Relaxed structures: Fm-3m YN(100) on P42/nmc ZrO2(100)

3 cells of YN(100) on 2 of ZrO2(100), with [011] along [010]; the film is strained by +4.1% and +0.4% in the plane and −0.8% along its normal. The learned potential PET-MAD placed the film on the substrate, for up to three pairs of terminations. DFT then relaxed up to 6 Å on each side of the interface, with the rest of the substrate held and the rest of the film rigid, and the same atoms of each slab alone.

The interface (30 N, 44 O, 30 Y and 22 Zr atoms), relaxed in r2SCAN+rVV10:
126
Lattice="3.5958 0 0 0 10.4024 0 0 0 56" pbc="T T F"
O 1.797 0.977 6.956
O 1.797 3.429 7.011
O 1.797 6.178 6.956
O 1.797 8.63 7.011
Zr 0 2.107 7.295
Zr 0 7.309 7.295
Zr 1.799 4.759 8.56
Zr 1.799 9.96 8.56
O 0.001 0.749 8.814
O 3.594 3.389 8.848
O 0.001 5.95 8.814
O 3.594 8.59 8.848
O 1.795 4.185 10.624
O 1.795 9.386 10.624
O 1.799 1.598 10.779
Zr 0.003 2.546 10.782
O 1.799 6.799 10.779
Zr 0.003 7.747 10.782
Zr 1.798 0 12.466
O 0 1.041 12.466
O 0 3.642 12.466
Zr 1.798 5.201 12.466
O 0 6.242 12.466
O 0 8.843 12.466
O 1.798 1.56 14.264
Zr 0 2.601 14.264
O 1.798 4.16 14.264
O 1.798 6.761 14.264
Zr 0 7.802 14.264
O 1.798 9.361 14.264
Zr 1.798 0 16.062
O 0 1.041 16.062
O 0 3.642 16.062
Zr 1.798 5.201 16.062
O 0 6.242 16.062
O 0 8.843 16.062
O 1.798 1.56 17.86
Zr 0 2.601 17.86
O 1.798 4.16 17.86
O 1.798 6.761 17.86
Zr 0 7.802 17.86
O 1.798 9.361 17.86
Zr 1.798 0 19.658
O 0 1.041 19.658
O 0 3.642 19.658
Zr 1.798 5.201 19.658
O 0 6.242 19.658
O 0 8.843 19.658
O 1.798 1.572 21.449
Zr 0.002 2.618 21.443
O 1.798 6.763 21.424
Zr 0.001 7.742 21.389
O 1.798 9.342 21.41
O 1.796 4.191 21.51
O 0.001 0.987 23.211
O 0.001 8.838 23.176
Zr 1.798 10.274 23.233
O 3.595 3.602 23.297
O 0 6.175 23.353
Zr 1.798 5.038 23.501
Zr 0.002 2.274 24.923
Zr 0 7.787 24.932
O 1.799 1.191 25.001
O 1.799 9.118 24.968
O 1.796 3.723 25.152
O 1.798 6.593 25.161
Y 1.801 10.276 26.955
N 0 1.763 27.137
N 0 8.42 27.12
Y 1.799 3.491 27.409
Y 1.799 6.676 27.438
N 0 5.102 27.577
N 1.798 10.288 29.591
Y 0.003 1.591 29.655
Y 0.003 8.578 29.664
N 1.797 3.32 29.763
Y 0.003 5.077 29.819
N 1.797 6.867 29.772
N 0.001 1.619 32.142
Y 1.799 3.353 32.142
N 0.001 5.087 32.142
Y 1.799 6.821 32.142
N 0.001 8.554 32.142
Y 1.799 10.288 32.142
Y 0.001 1.619 34.566
N 1.799 3.353 34.566
Y 0.001 5.087 34.566
N 1.799 6.821 34.566
Y 0.001 8.554 34.566
N 1.799 10.288 34.566
N 0.001 1.619 36.99
Y 1.799 3.353 36.99
N 0.001 5.087 36.99
Y 1.799 6.821 36.99
N 0.001 8.554 36.99
Y 1.799 10.288 36.99
Y 0.001 1.619 39.414
N 1.799 3.353 39.414
Y 0.001 5.087 39.414
N 1.799 6.821 39.414
Y 0.001 8.554 39.414
N 1.799 10.288 39.414
N 0.001 1.619 41.839
Y 1.799 3.353 41.839
N 0.001 5.087 41.839
Y 1.799 6.821 41.839
N 0.001 8.554 41.839
Y 1.799 10.288 41.839
Y 0.001 1.619 44.263
N 1.799 3.353 44.263
Y 0.001 5.087 44.263
N 1.799 6.821 44.263
Y 0.001 8.554 44.263
N 1.799 10.288 44.263
N 3.591 1.618 46.709
Y 1.804 3.354 46.693
N 3.591 5.085 46.709
Y 1.804 6.822 46.693
N 3.591 8.553 46.709
Y 1.804 10.289 46.693
Y 0.002 1.617 49.039
N 1.793 3.349 49.012
Y 0.002 5.085 49.039
N 1.793 6.817 49.012
Y 0.002 8.552 49.039
N 1.793 10.284 49.012

The strained slab of Fm-3m YN(100) alone (30 N and 30 Y atoms), relaxed in r2SCAN+rVV10:
60
Lattice="3.5958 0 0 0 10.4024 0 0 0 35.84" pbc="T T F"
N 3.591 1.62 7.127
Y 1.805 3.354 7.089
N 3.59 5.087 7.127
Y 1.804 6.821 7.089
N 3.591 8.555 7.127
Y 1.803 10.288 7.089
Y 0.005 1.619 9.439
N 1.799 3.354 9.42
Y 0.004 5.087 9.439
N 1.799 6.822 9.42
Y 0.005 8.554 9.439
N 1.799 10.289 9.42
N 0.003 1.62 11.86
Y 1.801 3.354 11.86
N 0.003 5.088 11.86
Y 1.801 6.822 11.86
N 0.003 8.555 11.86
Y 1.801 10.289 11.86
Y 0.003 1.62 14.284
N 1.801 3.354 14.284
Y 0.003 5.088 14.284
N 1.801 6.822 14.284
Y 0.003 8.555 14.284
N 1.801 10.289 14.284
N 0.003 1.62 16.709
Y 1.801 3.354 16.709
N 0.003 5.088 16.709
Y 1.801 6.822 16.709
N 0.003 8.555 16.709
Y 1.801 10.289 16.709
Y 0.003 1.62 19.133
N 1.801 3.354 19.133
Y 0.003 5.088 19.133
N 1.801 6.822 19.133
Y 0.003 8.555 19.133
N 1.801 10.289 19.133
N 0.003 1.62 21.557
Y 1.801 3.354 21.557
N 0.003 5.088 21.557
Y 1.801 6.822 21.557
N 0.003 8.555 21.557
Y 1.801 10.289 21.557
Y 0.003 1.62 23.981
N 1.801 3.354 23.981
Y 0.003 5.088 23.981
N 1.801 6.822 23.981
Y 0.003 8.555 23.981
N 1.801 10.289 23.981
N 3.592 1.619 26.427
Y 1.805 3.355 26.411
N 3.592 5.086 26.427
Y 1.805 6.823 26.411
N 3.592 8.554 26.427
Y 1.805 10.29 26.411
N 1.795 3.35 28.73
N 1.795 6.818 28.73
N 1.795 10.285 28.73
Y 0.004 1.619 28.758
Y 0.004 5.086 28.758
Y 0.004 8.553 28.758
